Relaxed surfaces of CaCoOS (P63mc)

Miller indices refer to the conventional cell with roughly a = 3.8 Å, c = 11.1 Å. A slab's termination, or an adsorbate's site, needn't be the most stable one. Unless it was free, the lattice is the bulk crystal's, which may come from another functional.

A (10-10) slab with H added as an adsorbate (16 Ca, 16 Co, 1 H, 16 O and 16 S atoms, net moment 1 μB), relaxed in r2SCAN with the first 36 atoms held:
65
Lattice="7.4915 0 0 0 10.9552 0 0 0 27.9782" pbc="T T F"
O 0.006 4.719 6.604
O 3.752 4.719 6.604
Co 3.733 2.988 6.897
Co 7.479 2.988 6.897
S 1.875 1.782 7.279
S 5.62 1.782 7.279
Ca 1.878 5.658 7.358
Ca 5.624 5.658 7.358
S 0.001 7.746 8.343
S 3.747 7.746 8.343
Ca 3.743 10.822 8.584
Ca 7.489 10.822 8.584
Co 1.867 2.892 9.394
Co 5.613 2.892 9.394
O 1.87 4.764 9.443
O 5.616 4.764 9.443
Co 1.868 8.357 9.529
Co 5.614 8.357 9.529
O 1.87 10.242 9.618
O 5.616 10.242 9.618
S 3.739 2.103 10.523
S 7.485 2.103 10.523
Ca 3.745 5.49 10.5
Ca 7.49 5.49 10.5
S 1.881 7.58 11.695
S 5.627 7.58 11.695
Ca 1.875 0.001 11.756
Ca 5.621 0.001 11.756
Co 0.008 2.903 12.697
Co 3.754 2.903 12.697
O 0.003 4.764 12.665
O 3.749 4.764 12.665
Co 0.008 8.38 12.782
Co 3.754 8.38 12.782
O 0.003 10.242 12.814
O 3.749 10.242 12.814
Ca 1.872 5.476 13.731
Ca 5.624 5.477 13.73
S 1.881 2.107 13.792
S 5.627 2.105 13.792
Ca 0.001 0.012 14.968
S 3.735 7.591 14.951
S 7.483 7.587 14.951
Ca 3.745 10.952 14.973
O 1.853 4.766 15.879
O 5.624 4.764 15.877
Co 1.851 2.885 15.963
Co 5.626 2.885 15.961
O 1.861 10.254 16.049
Co 1.871 8.36 16.103
Co 5.613 8.361 16.095
O 5.63 10.245 16.057
Ca 3.738 5.372 16.901
Ca 7.483 5.439 16.908
S 3.746 2.254 17.133
S 7.49 2.222 17.158
Ca 1.922 0.182 18.085
Ca 5.587 0.184 18.096
S 1.894 7.306 18.2
S 5.558 7.26 18.194
Co 3.727 8.511 18.64
Co 7.441 8.293 18.698
O 3.755 10.259 18.954
O 0.018 10.257 19.154
H 0.031 10.248 20.117

A (10-10) slab (16 Ca, 16 Co, 16 O and 16 S atoms), relaxed in r2SCAN with the first 36 atoms held:
64
Lattice="7.4915 0 0 0 10.9552 0 0 0 27.9782" pbc="T T F"
O 0.006 4.719 6.604
O 3.752 4.719 6.604
Co 3.733 2.988 6.897
Co 7.479 2.988 6.897
S 1.875 1.782 7.279
S 5.62 1.782 7.279
Ca 1.878 5.658 7.358
Ca 5.624 5.658 7.358
S 0.001 7.746 8.343
S 3.747 7.746 8.343
Ca 3.743 10.822 8.584
Ca 7.489 10.822 8.584
Co 1.867 2.892 9.394
Co 5.613 2.892 9.394
O 1.87 4.764 9.443
O 5.616 4.764 9.443
Co 1.868 8.357 9.529
Co 5.614 8.357 9.529
O 1.87 10.242 9.618
O 5.616 10.242 9.618
S 3.739 2.103 10.523
S 7.485 2.103 10.523
Ca 3.745 5.49 10.5
Ca 7.49 5.49 10.5
S 1.881 7.58 11.695
S 5.627 7.58 11.695
Ca 1.875 0.001 11.756
Ca 5.621 0.001 11.756
Co 0.008 2.903 12.697
Co 3.754 2.903 12.697
O 0.003 4.764 12.665
O 3.749 4.764 12.665
Co 0.008 8.38 12.782
Co 3.754 8.38 12.782
O 0.003 10.242 12.814
O 3.749 10.242 12.814
Ca 1.876 5.477 13.722
Ca 5.621 5.479 13.722
S 1.881 2.103 13.783
S 5.626 2.105 13.784
Ca 3.745 0.013 14.98
Ca 7.49 0.016 14.978
S 3.743 7.579 14.954
S 7.484 7.582 14.955
Co 1.867 2.881 15.949
Co 5.615 2.885 15.949
O 1.869 4.766 15.861
O 5.617 4.769 15.861
O 1.868 10.243 16.035
O 5.619 10.239 16.037
Co 1.872 8.37 16.072
Co 5.611 8.367 16.09
Ca 3.743 5.343 16.895
Ca 7.489 5.355 16.895
S 0 2.268 17.132
S 3.747 2.269 17.134
Ca 1.875 0.18 18.121
Ca 5.627 0.181 18.122
S 1.869 7.273 18.195
S 5.622 7.254 18.202
Co 3.738 8.466 18.571
Co 7.471 8.47 18.596
O 0.005 10.203 18.889
O 3.752 10.197 18.865

A (10-10) slab (16 Ca, 16 Co, 16 O and 16 S atoms), relaxed in HSE06+D4 with the first 36 atoms held:
64
Lattice="7.4915 0 0 0 10.9552 0 0 0 27.9782" pbc="T T F"
O 0.006 4.719 6.604
O 3.752 4.719 6.604
Co 3.733 2.988 6.897
Co 7.479 2.988 6.897
S 1.875 1.782 7.279
S 5.62 1.782 7.279
Ca 1.878 5.658 7.358
Ca 5.624 5.658 7.358
S 0.001 7.746 8.343
S 3.747 7.746 8.343
Ca 3.743 10.822 8.584
Ca 7.489 10.822 8.584
Co 1.867 2.892 9.394
Co 5.613 2.892 9.394
O 1.87 4.764 9.443
O 5.616 4.764 9.443
Co 1.868 8.357 9.529
Co 5.614 8.357 9.529
O 1.87 10.242 9.618
O 5.616 10.242 9.618
S 3.739 2.103 10.523
S 7.485 2.103 10.523
Ca 3.745 5.49 10.5
Ca 7.49 5.49 10.5
S 1.881 7.58 11.695
S 5.627 7.58 11.695
Ca 1.875 0.001 11.756
Ca 5.621 0.001 11.756
Co 0.008 2.903 12.697
Co 3.754 2.903 12.697
O 0.003 4.764 12.665
O 3.749 4.764 12.665
Co 0.008 8.38 12.782
Co 3.754 8.38 12.782
O 0.003 10.242 12.814
O 3.749 10.242 12.814
Ca 1.876 5.473 13.711
Ca 5.622 5.473 13.711
S 1.882 2.045 13.781
S 5.627 2.045 13.781
S 0 7.527 14.956
S 3.746 7.527 14.956
Ca 0.002 10.952 14.98
Ca 3.748 10.952 14.98
O 1.874 4.764 15.837
O 5.62 4.764 15.837
Co 1.872 2.878 15.945
Co 5.618 2.878 15.945
O 1.874 10.239 16.035
O 5.62 10.239 16.035
Co 1.875 8.365 16.08
Co 5.621 8.365 16.08
Ca 0.001 5.32 16.871
Ca 3.747 5.32 16.871
S 0.002 2.258 17.159
S 3.748 2.258 17.159
Ca 1.877 0.182 18.124
Ca 5.623 0.182 18.124
S 1.876 7.205 18.209
S 5.622 7.205 18.209
Co 3.74 8.455 18.681
Co 7.486 8.455 18.681
O 0.005 10.209 18.877
O 3.751 10.209 18.877

A (10-10) slab with H added as an adsorbate (16 Ca, 16 Co, 1 H, 16 O and 16 S atoms, net moment 1 μB), relaxed in HSE06+D4 with the first 36 atoms held:
65
Lattice="7.4915 0 0 0 10.9552 0 0 0 27.9782" pbc="T T F"
O 0.006 4.719 6.604
O 3.752 4.719 6.604
Co 3.733 2.988 6.897
Co 7.479 2.988 6.897
S 1.875 1.782 7.279
S 5.62 1.782 7.279
Ca 1.878 5.658 7.358
Ca 5.624 5.658 7.358
S 0.001 7.746 8.343
S 3.747 7.746 8.343
Ca 3.743 10.822 8.584
Ca 7.489 10.822 8.584
Co 1.867 2.892 9.394
Co 5.613 2.892 9.394
O 1.87 4.764 9.443
O 5.616 4.764 9.443
Co 1.868 8.357 9.529
Co 5.614 8.357 9.529
O 1.87 10.242 9.618
O 5.616 10.242 9.618
S 3.739 2.103 10.523
S 7.485 2.103 10.523
Ca 3.745 5.49 10.5
Ca 7.49 5.49 10.5
S 1.881 7.58 11.695
S 5.627 7.58 11.695
Ca 1.875 0.001 11.756
Ca 5.621 0.001 11.756
Co 0.008 2.903 12.697
Co 3.754 2.903 12.697
O 0.003 4.764 12.665
O 3.749 4.764 12.665
Co 0.008 8.38 12.782
Co 3.754 8.38 12.782
O 0.003 10.242 12.814
O 3.749 10.242 12.814
Ca 1.874 5.471 13.724
Ca 5.625 5.472 13.723
S 1.882 2.049 13.793
S 5.628 2.048 13.792
S 0 7.528 14.946
S 3.738 7.546 14.954
Ca 3.747 10.935 14.97
Ca 0.003 10.953 14.968
O 1.86 4.762 15.86
O 5.633 4.762 15.858
Co 1.858 2.883 15.964
Co 5.633 2.883 15.962
Co 1.861 8.355 16.117
Co 5.629 8.354 16.093
O 1.864 10.244 16.054
O 5.63 10.241 16.05
Ca 0 5.412 16.895
Ca 3.748 5.357 16.882
S 0.002 2.2 17.182
S 3.75 2.233 17.158
Ca 1.926 0.175 18.091
Ca 5.581 0.17 18.091
S 1.919 7.218 18.21
S 5.581 7.226 18.198
Co 3.741 8.469 18.728
Co 0.003 8.302 18.757
O 3.753 10.244 18.943
O 0.01 10.284 19.166
H 0.009 10.318 20.125

A (11-26) slab (32 Ca, 32 Co, 32 O and 32 S atoms), relaxed in r2SCAN with the first 48 atoms held:
128
Lattice="6.4811 0 0 0 31.3875 0 0 0 24.9145" pbc="T T F"
Ca 2.159 2.691 10.655
Ca 1.081 10.541 10.659
Ca 2.159 18.384 10.655
Ca 1.081 26.234 10.659
S 2.161 7.718 10.86
S 1.08 15.573 10.868
S 2.161 23.412 10.86
S 1.08 31.267 10.868
Co 6.473 7.168 11.439
Co 3.248 15.008 11.432
Co 6.473 22.862 11.439
Co 3.248 30.701 11.432
O 3.239 4.521 11.46
O 0.002 12.372 11.464
O 3.239 20.215 11.46
O 0.002 28.066 11.464
Ca 5.4 4.035 11.966
Ca 4.322 11.878 11.963
Ca 5.4 19.729 11.966
Ca 4.322 27.572 11.963
S 4.32 1.212 12.167
S 5.401 9.067 12.175
S 4.32 16.906 12.167
S 5.401 24.761 12.175
Co 0.008 0.662 12.747
Co 3.233 8.502 12.74
Co 0.008 16.356 12.747
Co 3.233 24.195 12.74
O 6.479 5.866 12.772
O 3.242 13.709 12.767
O 6.479 21.56 12.772
O 3.242 29.403 12.767
Ca 2.159 5.373 13.27
Ca 1.081 13.223 13.273
Ca 2.159 21.066 13.27
Ca 1.081 28.917 13.273
S 1.08 2.561 13.482
S 2.161 10.4 13.474
S 1.08 18.255 13.482
S 2.161 26.094 13.474
Co 3.248 1.996 14.047
Co 3.248 17.69 14.047
O 3.239 7.203 14.075
Co 6.473 9.85 14.054
O 0.002 15.054 14.079
O 3.239 22.897 14.075
Co 6.473 25.544 14.054
O 0.002 30.748 14.079
O 0.686 1.537 7.717
O 2.593 9.402 7.666
O 0.686 17.23 7.717
O 2.593 25.096 7.666
Co 1.869 2.899 7.827
Co 1.416 10.738 7.828
Co 1.869 18.593 7.828
Co 1.416 26.432 7.828
S 2.198 5.112 8.033
S 0.997 12.982 7.969
S 2.198 20.805 8.033
S 0.997 28.676 7.969
Ca 1.115 7.843 8.27
Ca 2.139 15.669 8.254
Ca 1.115 23.538 8.27
Ca 2.139 31.363 8.254
O 3.225 1.897 8.73
O 0.028 9.79 8.726
O 3.225 17.591 8.73
O 0.028 25.484 8.726
Co 0.251 4.651 8.997
Co 2.864 12.468 9.039
Co 0.251 20.345 8.997
Co 2.864 28.162 9.039
Ca 5.426 1.504 9.176
Ca 4.312 9.377 9.179
Ca 5.426 17.198 9.176
Ca 4.312 25.071 9.179
S 5.39 6.445 9.497
S 4.316 14.233 9.495
S 5.39 22.139 9.498
S 4.316 29.927 9.495
Co 3.245 5.777 10.064
Co 0.004 13.631 10.071
Co 3.245 21.471 10.064
Co 0.004 29.325 10.071
O 6.432 3.287 10.159
O 3.277 11.103 10.179
O 6.432 18.981 10.159
O 3.277 26.797 10.179
Ca 5.425 6.675 14.68
Ca 4.305 14.523 14.669
Ca 5.425 22.369 14.68
Ca 4.305 30.217 14.669
S 4.35 3.836 14.899
S 5.371 11.688 14.92
S 4.35 19.529 14.899
S 5.371 27.382 14.92
O 3.267 0.713 15.409
Co 0.114 3.348 15.433
O 6.464 8.565 15.409
Co 3.12 11.189 15.411
O 3.267 16.407 15.409
Co 0.114 19.042 15.433
O 6.464 24.259 15.409
Co 3.12 26.883 15.411
Ca 1.1 0.143 15.89
Ca 2.146 7.984 15.892
Ca 1.1 15.836 15.89
Ca 2.146 23.677 15.892
S 1.149 5.265 16.029
S 2.1 13.092 16.034
S 1.149 20.959 16.029
S 2.1 28.786 16.034
Co 6.429 12.997 16.448
Co 6.429 28.691 16.448
Co 3.319 5.146 16.46
Co 3.319 20.84 16.46
O 0.08 1.956 16.597
O 3.174 9.806 16.576
O 0.08 17.65 16.597
O 3.174 25.5 16.576
Ca 4.546 1.507 17.027
Ca 5.187 9.362 17.027
Ca 4.546 17.201 17.027
Ca 5.187 25.056 17.027
S 5.402 14.572 17.449
S 5.401 30.266 17.45
S 4.323 6.744 17.462
S 4.323 22.437 17.462

A (11-28) slab (24 Ca, 24 Co, 24 O and 24 S atoms, net moment 2 μB), relaxed in r2SCAN with the first 36 atoms held:
96
Lattice="6.4811 0 0 0 18.5609 0 0 0 28.2851" pbc="T T F"
Ca 5.4 1.522 11.932
Ca 1.081 10.803 11.932
Co 3.233 6.054 12.068
Co 3.248 15.334 12.068
O 6.479 3.449 12.471
S 2.161 8.037 12.528
O 0.002 12.729 12.471
S 4.32 17.317 12.528
Ca 2.159 3.03 13.034
Ca 4.322 12.311 13.034
Co 6.473 7.574 13.18
Co 0.008 16.854 13.18
S 1.08 0.277 13.64
O 3.239 4.956 13.573
S 5.401 9.557 13.64
O 3.242 14.236 13.573
Ca 5.4 4.546 14.143
Ca 1.081 13.826 14.143
Co 3.233 9.077 14.279
Co 3.248 18.358 14.279
S 4.32 1.78 14.739
O 6.479 6.473 14.682
S 2.161 11.06 14.739
O 0.002 15.753 14.682
Ca 2.159 6.054 15.245
Ca 4.322 15.335 15.245
Co 0.008 1.317 15.391
Co 6.473 10.597 15.391
O 3.239 7.979 15.784
O 3.242 17.26 15.784
S 1.08 3.301 15.851
S 5.401 12.581 15.851
Ca 5.4 7.57 16.353
Ca 1.081 16.85 16.353
Co 3.248 2.82 16.49
Co 3.233 12.101 16.49
S 4.297 11.73 7.678
S 2.177 2 7.787
Ca 0.902 4.641 7.871
O 0.702 16.978 8.12
Co 1.883 18.331 8.07
O 0.048 6.512 8.152
Co 3.749 9.754 8.237
Ca 4.506 6.379 8.848
Ca 2.132 15.448 8.851
Co 0.352 1.607 8.976
Co 5.983 11.067 8.956
O 3.314 8.223 9.102
O 3.218 17.473 9.098
S 5.39 3.401 9.209
S 1.071 12.753 9.229
Ca 1.1 7.901 9.555
Ca 5.428 17.105 9.564
Co 3.198 2.885 9.744
Co 3.282 12.242 9.757
O 6.446 9.762 10.213
O 6.468 0.459 10.313
S 2.227 4.969 10.259
S 4.313 14.322 10.29
Co 6.47 13.792 10.936
Co 0.009 4.517 10.959
Ca 4.333 9.274 10.988
Ca 2.187 18.441 10.982
O 3.202 1.893 11.301
O 3.262 11.21 11.352
S 1.051 15.794 11.437
S 5.428 6.503 11.454
O 6.444 0.181 16.851
S 4.296 4.833 16.941
O 0.036 9.501 16.867
S 2.106 14.04 16.959
Ca 4.281 18.362 17.526
Co 6.473 4.339 17.63
Ca 2.196 9.033 17.552
Co 6.419 13.621 17.596
O 3.206 1.718 18.002
O 3.292 10.994 17.984
S 1.127 6.289 18.125
S 5.301 15.577 18.11
Ca 1.032 1.283 18.542
Ca 5.454 10.556 18.556
Co 3.071 15.032 18.783
O 6.373 3.084 18.917
Co 3.329 5.836 18.889
S 4.399 7.794 19.094
S 2.095 17.02 19.132
O 6.378 12.609 19.194
Co 0.091 7.721 19.54
Ca 2.067 12.044 19.534
Co 6.436 17.026 19.482
Ca 4.393 2.727 19.66
O 3.334 4.607 20.051
O 3.284 13.784 20.16
S 5.383 0.069 20.325
S 1.033 9.532 20.252
Ca 5.348 14.086 20.437

A (30-32) slab (40 Ca, 40 Co, 40 O and 40 S atoms), relaxed in r2SCAN with the first 68 atoms held:
160
Lattice="7.4915 0 0 0 33.4985 0 0 0 27.0283" pbc="T T F"
S 1.878 18.391 11.587
S 5.624 18.391 11.587
S 3.74 23.975 11.587
S 7.486 23.975 11.587
Co 0.005 13.591 11.749
Co 3.751 13.591 11.749
Co 1.868 30.343 11.734
Co 5.614 30.343 11.734
O 0.003 15.419 12.104
O 3.749 15.419 12.104
O 1.87 32.169 12.1
O 5.615 32.169 12.1
Ca 1.875 21.691 12.237
Ca 5.621 21.691 12.237
Ca 3.743 27.274 12.239
Ca 7.489 27.274 12.239
S 3.74 7.016 12.647
S 7.486 7.016 12.647
S 1.878 12.599 12.646
S 5.624 12.599 12.646
Co 1.868 2.216 12.809
Co 5.614 2.216 12.809
Co 0.005 18.968 12.794
Co 3.751 18.968 12.794
O 1.87 4.044 13.164
O 5.615 4.044 13.164
O 0.003 20.794 13.16
O 3.749 20.794 13.16
Ca 3.743 10.316 13.296
Ca 7.489 10.316 13.296
Ca 1.875 15.899 13.298
Ca 5.621 15.899 13.298
S 3.74 1.224 13.706
S 7.486 1.224 13.706
S 1.878 29.14 13.707
S 5.624 29.14 13.707
Co 1.868 7.593 13.853
Co 5.614 7.593 13.853
Co 0.005 24.339 13.869
Co 3.751 24.339 13.869
O 1.87 9.419 14.219
O 5.615 9.419 14.219
O 0.003 26.167 14.223
O 3.749 26.167 14.223
Ca 3.743 4.524 14.358
Ca 7.489 4.524 14.358
Ca 1.875 32.44 14.356
Ca 5.621 32.44 14.356
S 3.74 17.764 14.767
S 7.486 17.764 14.767
S 1.878 23.348 14.766
S 5.624 23.348 14.766
Co 1.868 12.964 14.928
Co 5.614 12.964 14.928
Co 0.005 29.716 14.913
Co 3.751 29.716 14.913
O 1.87 14.792 15.283
O 5.615 14.792 15.283
O 0.003 31.542 15.279
O 3.749 31.542 15.279
Ca 3.743 21.065 15.416
Ca 7.489 21.065 15.416
Ca 1.875 26.647 15.418
Ca 5.621 26.647 15.418
S 1.878 6.389 15.826
S 5.624 6.389 15.826
S 3.74 11.973 15.826
S 7.486 11.973 15.826
Co 3.735 25.551 8.178
Co 7.48 25.55 8.178
O 0.007 27.306 8.228
O 3.753 27.306 8.228
S 1.876 24.32 8.341
S 5.622 24.32 8.341
S 0.003 19.242 8.443
S 3.749 19.242 8.443
Ca 0 22.075 9.072
Ca 3.746 22.075 9.072
Ca 1.879 28.046 9.151
Ca 5.625 28.046 9.151
Co 1.88 14.068 9.267
Co 5.626 14.068 9.267
O 1.865 15.811 9.263
O 5.611 15.811 9.263
S 3.741 12.859 9.449
S 7.487 12.859 9.449
S 1.868 7.82 9.489
S 5.613 7.82 9.489
Co 1.867 19.584 9.602
Co 5.613 19.584 9.602
Ca 3.739 16.662 10.047
Ca 7.485 16.662 10.047
O 1.875 21.443 10.049
O 5.621 21.443 10.049
Ca 1.872 10.705 10.152
Ca 5.618 10.705 10.152
O 0.01 4.446 10.344
O 3.755 4.446 10.344
Co 0.002 2.716 10.353
Co 3.748 2.716 10.353
S 1.884 1.505 10.501
S 5.63 1.505 10.501
S 0 29.942 10.476
S 3.746 29.942 10.476
Co 0.002 8.186 10.647
Co 3.748 8.186 10.647
Co 1.869 24.963 10.624
Co 5.615 24.963 10.624
Ca 1.881 5.361 11.082
Ca 5.627 5.361 11.082
O 3.744 10.015 11.115
O 7.49 10.015 11.115
O 1.87 26.794 11.056
O 5.616 26.794 11.056
Ca 3.744 32.885 11.174
Ca 7.49 32.885 11.174
Co 0.016 1.533 15.968
Co 3.762 1.533 15.968
Co 1.869 18.322 16.027
Co 5.615 18.322 16.027
O 0.011 3.448 16.334
O 3.757 3.448 16.334
Ca 3.742 15.192 16.349
Ca 7.488 15.192 16.349
Ca 1.878 9.907 16.443
Ca 5.623 9.907 16.443
O 1.869 20.179 16.37
O 5.614 20.179 16.37
Co 3.74 7.31 16.574
Co 7.486 7.31 16.574
S 0.047 28.347 16.935
S 3.792 28.347 16.935
Co 1.866 23.62 17.032
Co 5.612 23.62 17.032
S 1.879 0.797 17.073
S 5.624 0.797 17.073
Ca 1.885 3.717 17.291
Ca 5.631 3.717 17.291
O 0.006 8.904 17.253
O 3.752 8.904 17.253
O 1.872 25.52 17.372
O 5.618 25.52 17.372
Ca 3.738 31.95 17.537
Ca 7.484 31.95 17.537
Co 1.962 29.347 17.673
Co 5.708 29.347 17.673
S 1.864 16.872 17.936
S 5.609 16.872 17.936
S 0.001 22.885 18.147
S 3.747 22.885 18.147
O 1.86 31.024 18.243
O 5.606 31.024 18.243
Ca 3.744 25.801 18.34
Ca 7.49 25.801 18.34
Co 3.722 17.933 18.58
Co 7.468 17.933 18.58
Ca 1.875 20.577 18.589
Ca 5.621 20.577 18.589
O 0.002 19.572 19.224
O 3.748 19.572 19.224

A (30-32) slab (40 Ca, 40 Co, 40 O and 40 S atoms, net moment 0.9 μB), relaxed in r2SCAN with the first 68 atoms held:
160
Lattice="7.4915 0 0 0 33.4985 0 0 0 27.0283" pbc="T T F"
S 1.878 18.391 11.587
S 5.624 18.391 11.587
S 3.74 23.975 11.587
S 7.486 23.975 11.587
Co 0.005 13.591 11.749
Co 3.751 13.591 11.749
Co 1.868 30.343 11.734
Co 5.614 30.343 11.734
O 0.003 15.419 12.104
O 3.749 15.419 12.104
O 1.87 32.169 12.1
O 5.615 32.169 12.1
Ca 1.875 21.691 12.237
Ca 5.621 21.691 12.237
Ca 3.743 27.274 12.239
Ca 7.489 27.274 12.239
S 3.74 7.016 12.647
S 7.486 7.016 12.647
S 1.878 12.599 12.646
S 5.624 12.599 12.646
Co 1.868 2.216 12.809
Co 5.614 2.216 12.809
Co 0.005 18.968 12.794
Co 3.751 18.968 12.794
O 1.87 4.044 13.164
O 5.615 4.044 13.164
O 0.003 20.794 13.16
O 3.749 20.794 13.16
Ca 3.743 10.316 13.296
Ca 7.489 10.316 13.296
Ca 1.875 15.899 13.298
Ca 5.621 15.899 13.298
S 3.74 1.224 13.706
S 7.486 1.224 13.706
S 1.878 29.14 13.707
S 5.624 29.14 13.707
Co 1.868 7.593 13.853
Co 5.614 7.593 13.853
Co 0.005 24.339 13.869
Co 3.751 24.339 13.869
O 1.87 9.419 14.219
O 5.615 9.419 14.219
O 0.003 26.167 14.223
O 3.749 26.167 14.223
Ca 3.743 4.524 14.358
Ca 7.489 4.524 14.358
Ca 1.875 32.44 14.356
Ca 5.621 32.44 14.356
S 3.74 17.764 14.767
S 7.486 17.764 14.767
S 1.878 23.348 14.766
S 5.624 23.348 14.766
Co 1.868 12.964 14.928
Co 5.614 12.964 14.928
Co 0.005 29.716 14.913
Co 3.751 29.716 14.913
O 1.87 14.792 15.283
O 5.615 14.792 15.283
O 0.003 31.542 15.279
O 3.749 31.542 15.279
Ca 3.743 21.065 15.416
Ca 7.489 21.065 15.416
Ca 1.875 26.647 15.418
Ca 5.621 26.647 15.418
S 1.878 6.389 15.826
S 5.624 6.389 15.826
S 3.74 11.973 15.826
S 7.486 11.973 15.826
Co 3.739 25.549 8.178
Co 7.485 25.549 8.178
O 0.008 27.304 8.228
O 3.753 27.304 8.228
S 1.879 24.315 8.337
S 5.625 24.315 8.337
S 0.003 19.235 8.444
S 3.748 19.236 8.444
Ca 0 22.083 9.075
Ca 3.746 22.084 9.075
Ca 1.88 28.049 9.152
Ca 5.625 28.049 9.152
Co 1.863 14.066 9.273
Co 5.608 14.066 9.273
O 1.862 15.805 9.27
O 5.608 15.805 9.27
S 3.729 12.857 9.444
S 7.475 12.858 9.444
S 1.867 7.822 9.489
S 5.613 7.822 9.489
Co 1.867 19.584 9.602
Co 5.612 19.585 9.604
O 1.875 21.437 10.048
O 5.621 21.438 10.048
Ca 3.736 16.668 10.05
Ca 7.481 16.667 10.05
Ca 1.868 10.703 10.151
Ca 5.614 10.702 10.151
Co 0.005 2.716 10.346
Co 3.751 2.716 10.346
O 0.01 4.447 10.339
O 3.756 4.447 10.339
S 1.886 1.506 10.501
S 5.632 1.506 10.5
S 0 29.942 10.473
S 3.746 29.942 10.473
Co 0.002 8.186 10.648
Co 3.748 8.186 10.648
Co 1.868 24.962 10.622
Co 5.614 24.963 10.622
Ca 1.882 5.349 11.087
Ca 5.628 5.349 11.086
O 3.741 10.014 11.113
O 7.486 10.014 11.113
O 1.87 26.793 11.053
O 5.616 26.793 11.054
Ca 3.744 32.884 11.177
Ca 7.49 32.884 11.177
Co 0.015 1.515 15.971
Co 3.765 1.516 15.971
Co 1.868 18.322 16.03
Co 5.614 18.322 16.03
O 0.01 3.437 16.329
O 3.756 3.438 16.329
Ca 1.878 9.904 16.446
Ca 5.624 9.904 16.446
Ca 3.742 15.199 16.352
Ca 7.488 15.198 16.352
O 1.869 20.176 16.367
O 5.615 20.176 16.367
Co 3.739 7.314 16.571
Co 7.484 7.314 16.571
S 0.03 28.38 16.919
S 3.749 28.366 16.92
Co 1.864 23.63 17.034
Co 5.613 23.651 17.038
S 1.88 0.779 17.074
S 5.626 0.776 17.078
Ca 1.884 3.681 17.291
Ca 5.629 3.675 17.294
O 0.007 8.907 17.252
O 3.753 8.907 17.253
O 1.869 25.525 17.366
O 5.618 25.546 17.397
Ca 0.034 31.892 17.548
Co 5.644 29.348 17.599
Ca 3.716 31.901 17.552
Co 1.898 29.241 17.813
S 1.868 16.871 17.938
S 5.614 16.87 17.939
S 3.748 22.893 18.136
S 7.49 22.894 18.14
O 1.875 30.989 18.273
O 5.617 30.976 18.253
Ca 3.728 25.847 18.357
Ca 0.013 25.861 18.357
Co 3.728 17.941 18.575
Co 7.473 17.942 18.575
Ca 1.876 20.594 18.586
Ca 5.622 20.595 18.585
O 0.003 19.581 19.213
O 3.749 19.581 19.213

A (21-30) slab (24 Ca, 24 Co, 24 O and 24 S atoms), relaxed in r2SCAN:
96
Lattice="9.9059 0 0 0 10.9552 0 0 0 29.7359" pbc="T T F"
S 5.037 7.306 7.834
O 3.003 10.215 7.767
Co 3.203 8.469 8.031
Ca 4.925 0.207 8.059
S 6.958 2.167 8.178
Ca 7.04 5.41 8.464
O 9.036 4.714 8.928
Co 8.823 2.96 9.04
O 9.337 10.214 8.953
Ca 1.472 0.106 9.142
S 1.495 7.388 9.06
Co 9.499 8.482 9.21
S 3.509 2.225 9.479
Ca 3.58 5.408 9.64
Co 5.638 8.343 9.827
O 5.67 10.23 9.9
Co 5.661 2.879 9.962
O 5.664 4.767 10.045
Ca 7.778 0.034 10.323
S 7.775 7.552 10.342
S 0.024 2.102 10.799
Ca 0.035 5.446 10.815
Co 2.118 8.368 11.09
O 2.141 10.235 11.146
Co 2.156 2.897 11.203
O 2.16 4.766 11.235
S 4.252 7.584 11.556
Ca 4.251 10.942 11.562
S 6.382 2.097 12.019
Ca 6.399 5.457 12.065
Co 8.501 2.898 12.449
Co 8.489 8.38 12.386
O 8.468 10.239 12.385
O 8.52 4.758 12.463
S 0.72 7.606 12.794
Ca 0.705 10.894 12.783
S 2.828 2.084 13.236
Ca 2.849 5.485 13.267
Co 4.946 2.895 13.648
Co 4.957 8.374 13.605
O 4.948 10.235 13.608
O 4.959 4.757 13.668
S 7.076 7.578 14.036
Ca 7.07 10.941 14.019
S 9.215 2.093 14.479
Ca 9.223 5.469 14.493
O 1.416 10.234 14.844
Co 1.426 2.898 14.886
O 1.437 4.76 14.889
Co 1.43 8.372 14.851
Ca 3.534 10.949 15.239
S 3.55 7.571 15.259
S 5.67 2.103 15.686
Ca 5.68 5.459 15.71
Co 7.793 2.895 16.117
O 7.803 4.757 16.119
Co 7.798 8.371 16.072
O 7.788 10.234 16.059
Ca 9.901 0.002 16.457
S 0.009 7.558 16.483
S 2.138 2.128 16.939
Ca 2.149 5.421 16.95
Co 4.275 2.897 17.347
Co 4.257 8.379 17.283
O 4.237 10.242 17.268
O 4.289 4.757 17.353
S 6.379 7.575 17.714
Ca 6.356 10.935 17.665
S 8.498 2.109 18.165
Ca 8.505 5.472 18.165
Co 0.689 8.368 18.526
O 0.675 10.232 18.485
Co 0.724 2.9 18.628
O 0.712 4.767 18.588
S 2.827 7.593 18.922
Ca 2.8 10.921 18.906
S 4.996 2.082 19.393
Ca 4.977 5.493 19.414
O 7.079 10.241 19.692
O 7.096 4.751 19.829
Co 7.059 8.357 19.771
Co 7.139 2.868 19.898
Ca 9.172 10.864 20.095
S 9.226 7.702 20.255
Co 3.26 3.003 20.509
S 1.345 1.884 20.64
Ca 1.387 5.618 20.595
Co 4.017 8.461 20.631
O 3.409 4.734 20.783
O 3.715 10.196 20.792
Ca 5.701 10.932 21.256
S 5.784 7.608 21.558
Co 9.582 2.992 21.724
Ca 7.848 5.677 21.671
S 7.725 1.833 21.892
O 9.772 4.743 21.966
